Relaxed structures from a DFT study of these cases:
- Ti on Rh's site in RhAl (Pm-3m)
- Ti on Al's site in RhAl (Pm-3m)

They can include metastable forms and reference structures, such as a clean host or a free molecule. Learned potentials proposed many of the starting structures, and made any amorphous part.

A periodic cell (Al108Rh107Ti, net moment 2.2 μB), relaxed in r2SCAN:
216
Lattice="8.9369 8.9369 8.9369 -8.9369 8.9369 -8.9369 -8.9369 8.9369 8.9369" pbc="T T T"
Al -7.412 7.412 -7.412
Rh -8.937 8.937 -5.953
Rh -5.949 5.949 -5.949
Rh -5.946 8.937 -5.946
Al -4.468 4.468 -4.468
Al -4.466 7.448 -4.466
Al -7.452 7.452 -4.465
Al -10.421 10.421 -4.465
Al -7.452 10.421 -4.465
Al -4.466 10.425 -4.466
Rh -2.988 2.988 -2.988
Rh -5.958 5.958 -2.977
Rh -2.979 5.96 -2.979
Rh -8.937 8.937 -2.964
Rh -5.958 8.937 -2.974
Rh -2.979 8.937 -2.979
Rh -11.916 11.916 -2.977
Rh -8.937 11.916 -2.974
Rh -5.958 11.916 -2.977
Rh -2.979 11.914 -2.979
Al -1.525 1.525 -1.525
Al -4.47 4.47 -1.489
Al -1.484 4.472 -1.484
Al -7.447 7.447 -1.487
Al -4.468 7.448 -1.489
Al -1.49 7.45 -1.49
Al -10.427 10.427 -1.487
Al -7.447 10.427 -1.487
Al -4.468 10.426 -1.489
Al -1.49 10.424 -1.49
Al -13.403 13.403 -1.489
Al -10.426 13.405 -1.489
Al -7.448 13.405 -1.489
Al -4.47 13.403 -1.489
Al -1.484 13.402 -1.484
Ti 0 0 0
Rh -2.991 2.991 0
Rh 0 2.984 0
Rh -5.958 5.958 0
Rh -2.979 5.963 0
Rh 0 5.973 0
Rh -8.937 8.937 0
Rh -5.957 8.937 0
Rh -2.98 8.937 0
Rh 0 8.937 0
Rh -11.916 11.916 0
Rh -8.937 11.917 0
Rh -5.958 11.916 0
Rh -2.979 11.911 0
Rh 0 11.901 0
Rh -14.883 14.883 0
Rh -11.911 14.895 0
Rh -8.937 14.894 0
Rh -5.963 14.895 0
Rh -2.991 14.883 0
Rh 0 14.89 0
Al -1.525 1.525 1.525
Al 1.525 1.525 1.525
Al -4.47 4.47 1.489
Al -1.484 4.472 1.484
Al 1.484 4.472 1.484
Al -7.447 7.447 1.487
Al -4.468 7.448 1.489
Al -1.49 7.45 1.49
Al 1.49 7.45 1.49
Al -10.427 10.427 1.487
Al -7.447 10.427 1.487
Al -4.468 10.426 1.489
Al -1.49 10.424 1.49
Al 1.49 10.424 1.49
Al -13.403 13.403 1.489
Al -10.426 13.405 1.489
Al -7.448 13.405 1.489
Al -4.47 13.403 1.489
Al -1.484 13.402 1.484
Al 1.484 13.402 1.484
Al -1.525 16.349 1.525
Al -13.402 16.389 1.484
Al -10.424 16.384 1.49
Al -7.45 16.384 1.49
Al -4.472 16.389 1.484
Rh -2.988 2.988 2.988
Rh 0 2.991 2.991
Rh 2.988 2.988 2.988
Rh -5.958 5.958 2.977
Rh -2.979 5.96 2.979
Rh 0 5.963 2.979
Rh 2.979 5.96 2.979
Rh -8.937 8.937 2.964
Rh -5.958 8.937 2.974
Rh -2.979 8.937 2.979
Rh 0 8.937 2.98
Rh 2.979 8.937 2.979
Rh -11.916 11.916 2.977
Rh -8.937 11.916 2.974
Rh -5.958 11.916 2.977
Rh -2.979 11.914 2.979
Rh 0 11.911 2.979
Rh 2.979 11.914 2.979
Rh -11.914 14.895 2.979
Rh -8.937 14.895 2.979
Rh -5.96 14.895 2.979
Rh -2.988 14.886 2.988
Rh 0 14.883 2.991
Rh -11.911 17.874 2.979
Rh -8.937 17.874 2.98
Rh -5.963 17.874 2.979
Rh -2.991 17.874 2.991
Al -4.468 4.468 4.468
Al -1.489 4.47 4.47
Al 1.489 4.47 4.47
Al 4.468 4.468 4.468
Al -4.466 7.448 4.466
Al -1.489 7.448 4.468
Al 1.489 7.448 4.468
Al 4.466 7.448 4.466
Al -7.452 7.452 4.465
Al -10.421 10.421 4.465
Al -7.452 10.421 4.465
Al -4.466 10.425 4.466
Al -1.489 10.426 4.468
Al 1.489 10.426 4.468
Al 4.466 10.425 4.466
Al -10.425 13.407 4.466
Al -7.448 13.407 4.466
Al -4.468 13.405 4.468
Al -1.489 13.403 4.47
Al 1.489 13.403 4.47
Al -10.426 16.385 4.468
Al -7.448 16.385 4.468
Al -4.47 16.385 4.47
Al -1.484 16.389 4.472
Al -10.426 19.363 4.468
Al -7.448 19.363 4.468
Al -4.47 19.362 4.47
Rh -5.949 5.949 5.949
Rh 5.949 5.949 5.949
Rh -5.946 8.937 5.946
Rh 5.946 8.937 5.946
Rh -8.937 11.928 5.946
Rh -5.949 11.924 5.949
Rh -2.977 5.958 5.958
Rh 0 5.958 5.958
Rh 2.977 5.958 5.958
Rh -8.937 8.937 5.953
Rh -2.974 8.937 5.958
Rh 0 8.937 5.957
Rh 2.974 8.937 5.958
Rh -2.977 11.916 5.958
Rh 0 11.916 5.958
Rh 2.977 11.916 5.958
Rh -8.937 14.899 5.958
Rh -5.958 14.897 5.958
Rh -2.979 14.895 5.96
Rh 0 14.895 5.963
Rh -8.937 17.874 5.957
Rh -5.958 17.874 5.958
Rh -2.979 17.874 5.963
Rh -8.937 20.848 5.958
Rh -5.958 20.851 5.958
Al -7.412 7.412 7.412
Al -1.487 7.447 7.447
Al 1.487 7.447 7.447
Al 7.412 7.412 7.412
Al -1.487 10.427 7.447
Al 1.487 10.427 7.447
Al -7.412 10.462 7.412
Al -4.466 13.407 7.448
Al -1.489 13.405 7.448
Al 1.489 13.405 7.448
Al -7.447 16.387 7.447
Al -4.468 16.385 7.448
Al -7.447 19.361 7.447
Al -4.468 19.363 7.448
Al -4.465 7.452 7.452
Al 4.465 7.452 7.452
Al -4.465 10.421 7.452
Al 4.465 10.421 7.452
Al -7.452 13.409 7.452
Al -1.49 16.384 7.45
Al -7.452 22.339 7.452
Rh -5.953 8.937 8.937
Rh -2.964 8.937 8.937
Rh 0 8.937 8.937
Rh 2.964 8.937 8.937
Rh 5.953 8.937 8.937
Rh -5.946 11.928 8.937
Rh -2.974 11.916 8.937
Rh 0 11.917 8.937
Rh 2.974 11.916 8.937
Rh -5.958 14.899 8.937
Rh -2.979 14.895 8.937
Rh 0 14.894 8.937
Rh -5.957 17.874 8.937
Rh -2.98 17.874 8.937
Rh -5.958 20.848 8.937
Al -4.465 10.421 10.421
Al -1.487 10.427 10.427
Al 1.487 10.427 10.427
Al 4.465 10.421 10.421
Al -4.466 13.407 10.425
Al -1.489 13.405 10.426
Al 1.489 13.405 10.426
Al -4.468 16.385 10.426
Al -1.49 16.384 10.424
Al -4.468 19.363 10.426
Rh -2.977 11.916 11.916
Rh 0 11.916 11.916
Rh 2.977 11.916 11.916
Rh -2.979 14.895 11.914
Rh 0 14.895 11.911
Rh -2.979 17.874 11.911
Al -1.489 13.403 13.403
Al 1.489 13.403 13.403
Al -1.484 16.389 13.402
Rh 0 14.883 14.883

A periodic cell (Al107Rh108Ti), relaxed in r2SCAN:
216
Lattice="8.9369 8.9369 8.9369 -8.9369 8.9369 -8.9369 -8.9369 8.9369 8.9369" pbc="T T T"
Rh -5.956 5.954 -5.956
Rh -5.95 8.929 -5.95
Al -4.461 7.44 -4.461
Al -7.447 10.426 -4.455
Al -4.465 10.426 -4.465
Rh -2.98 2.978 -2.98
Rh -5.958 5.957 -2.978
Rh -2.979 5.958 -2.979
Rh -5.956 8.935 -2.975
Rh -2.978 8.937 -2.978
Rh -11.917 11.915 -2.978
Rh -8.939 11.918 -2.975
Rh -5.956 11.918 -2.975
Rh -2.978 11.915 -2.978
Al -1.497 4.476 -1.497
Al -7.447 7.447 -1.487
Al -4.468 7.447 -1.487
Al -1.49 7.45 -1.49
Al -10.427 10.426 -1.487
Al -7.447 10.426 -1.488
Al -4.468 10.426 -1.487
Al -1.489 10.426 -1.489
Al -10.427 13.406 -1.487
Al -7.447 13.405 -1.487
Al -4.468 13.406 -1.487
Al -1.49 13.403 -1.49
Rh -2.983 2.981 -0.002
Rh -0.008 2.987 -0.008
Rh -5.958 5.958 0
Rh -2.98 5.959 0.001
Rh -0.002 5.962 -0.002
Rh -8.937 8.937 0.001
Rh -5.958 8.937 0.001
Rh -2.979 8.937 0
Rh 0 8.938 0
Rh -11.916 11.916 0
Rh -8.937 11.916 0.001
Rh -5.958 11.916 0.001
Rh -2.979 11.916 0
Rh 0 11.915 0
Rh -14.893 14.891 -0.002
Rh -11.915 14.894 0.001
Rh -8.937 14.895 0
Rh -5.958 14.895 0
Rh -2.98 14.894 0.001
Rh -0.002 14.891 -0.002
Ti 1.489 1.489 1.489
Al -1.493 4.472 1.489
Al 1.489 4.481 1.489
Al -7.447 7.448 1.489
Al -4.469 7.448 1.489
Al -1.49 7.449 1.489
Al 1.489 7.449 1.489
Al -10.426 10.426 1.489
Al -7.447 10.426 1.489
Al -4.469 10.426 1.489
Al -1.489 10.426 1.489
Al 1.489 10.426 1.489
Al -10.426 13.404 1.489
Al -7.447 13.405 1.489
Al -4.469 13.404 1.489
Al -1.49 13.403 1.489
Al 1.489 13.403 1.489
Al -13.402 16.381 1.489
Al -10.424 16.384 1.489
Al -7.447 16.385 1.489
Al -4.471 16.384 1.489
Al -1.493 16.381 1.489
Al 1.489 16.371 1.489
Rh -2.983 2.981 2.981
Rh -0.008 2.987 2.987
Rh 2.987 2.987 2.987
Rh -5.958 5.958 2.979
Rh -2.98 5.959 2.978
Rh -0.002 5.962 2.981
Rh 2.981 5.962 2.981
Rh -8.937 8.937 2.978
Rh -5.958 8.937 2.978
Rh -2.979 8.937 2.979
Rh 0 8.938 2.979
Rh 2.979 8.938 2.979
Rh -11.916 11.916 2.979
Rh -8.937 11.916 2.978
Rh -5.958 11.916 2.978
Rh -2.979 11.916 2.979
Rh 0 11.915 2.979
Rh 2.979 11.915 2.979
Rh -11.915 14.894 2.978
Rh -8.937 14.895 2.979
Rh -5.958 14.895 2.979
Rh -2.98 14.894 2.978
Rh -0.002 14.891 2.981
Rh -11.912 17.872 2.981
Rh -8.936 17.874 2.979
Rh -5.959 17.874 2.979
Rh -2.983 17.872 2.981
Rh -0.008 17.866 2.987
Al -1.497 4.476 4.476
Al 1.489 4.472 4.472
Al 4.476 4.476 4.476
Al -7.447 7.447 4.466
Al -4.468 7.447 4.466
Al -1.49 7.45 4.469
Al 1.489 7.449 4.469
Al 4.469 7.45 4.469
Al -10.427 10.426 4.466
Al -7.447 10.426 4.467
Al -4.468 10.426 4.466
Al -1.489 10.426 4.468
Al 1.489 10.426 4.468
Al 4.468 10.426 4.468
Al -10.427 13.406 4.466
Al -7.447 13.405 4.466
Al -4.468 13.406 4.466
Al -1.49 13.403 4.469
Al 1.489 13.403 4.469
Al 4.469 13.403 4.469
Al -10.424 16.384 4.469
Al -7.447 16.385 4.468
Al -4.471 16.384 4.469
Al -1.497 16.377 4.476
Al 1.489 16.381 4.472
Al -10.424 19.363 4.469
Al -7.447 19.363 4.468
Al -4.471 19.363 4.469
Al -1.493 19.363 4.472
Rh -5.958 5.957 5.957
Rh -2.979 5.958 5.958
Rh 0.001 5.959 5.959
Rh 2.978 5.959 5.959
Rh 5.958 5.958 5.958
Rh -5.956 8.935 5.954
Rh -2.978 8.937 5.957
Rh 0 8.937 5.958
Rh 2.979 8.937 5.958
Rh 5.957 8.937 5.957
Rh -8.939 11.918 5.954
Rh -5.956 11.918 5.954
Rh -2.978 11.915 5.957
Rh 0 11.916 5.958
Rh 2.979 11.916 5.958
Rh -8.936 14.896 5.957
Rh -5.958 14.896 5.957
Rh -2.979 14.895 5.958
Rh 0.001 14.894 5.959
Rh -8.937 17.874 5.958
Rh -5.958 17.874 5.958
Rh -2.98 17.874 5.959
Rh -0.002 17.872 5.962
Rh -8.937 20.852 5.958
Rh -5.958 20.852 5.958
Al -4.461 7.44 7.44
Al -1.487 7.447 7.447
Al 1.489 7.448 7.448
Al 4.466 7.447 7.447
Al 7.44 7.44 7.44
Al -7.447 10.426 7.434
Al -4.465 10.426 7.444
Al -1.487 10.426 7.447
Al 1.489 10.426 7.448
Al 4.466 10.426 7.447
Al 7.444 10.426 7.444
Al -7.447 13.409 7.444
Al -4.461 13.413 7.44
Al -1.487 13.406 7.447
Al 1.489 13.404 7.448
Al 4.466 13.406 7.447
Al -7.447 16.386 7.447
Al -4.468 16.387 7.447
Al -1.49 16.384 7.45
Al -7.447 19.363 7.448
Al -4.469 19.363 7.448
Al -7.447 22.34 7.447
Al -4.468 22.34 7.447
Rh -5.95 8.929 8.929
Rh -2.975 8.935 8.935
Rh 0.001 8.937 8.937
Rh 2.978 8.937 8.937
Rh 5.954 8.935 8.935
Rh 8.929 8.929 8.929
Rh -5.95 11.924 8.929
Rh -2.975 11.918 8.935
Rh 0.001 11.916 8.937
Rh 2.978 11.916 8.937
Rh -5.956 14.898 8.935
Rh -2.978 14.896 8.937
Rh 0 14.895 8.937
Rh -5.958 17.875 8.937
Rh -2.979 17.874 8.937
Rh -5.958 20.852 8.937
Al -4.455 10.426 10.426
Al -1.488 10.426 10.426
Al 1.489 10.426 10.426
Al 4.467 10.426 10.426
Al 7.434 10.426 10.426
Al -4.465 13.409 10.426
Al -1.487 13.405 10.426
Al 1.489 13.405 10.426
Al 4.466 13.405 10.426
Al -4.468 16.386 10.426
Al -1.489 16.385 10.426
Al -4.469 19.363 10.426
Al -4.468 22.34 10.426
Rh -2.975 11.918 11.918
Rh 0.001 11.916 11.916
Rh 2.978 11.916 11.916
Rh -2.978 14.896 11.915
Rh 0 14.895 11.916
Rh -2.979 17.874 11.916
Al -1.487 13.406 13.406
Al 1.489 13.404 13.404
Al 4.466 13.406 13.406
Al -1.49 16.384 13.403
Rh 0.001 14.894 14.894
Rh -0.002 17.872 14.891
Al 1.489 16.381 16.381
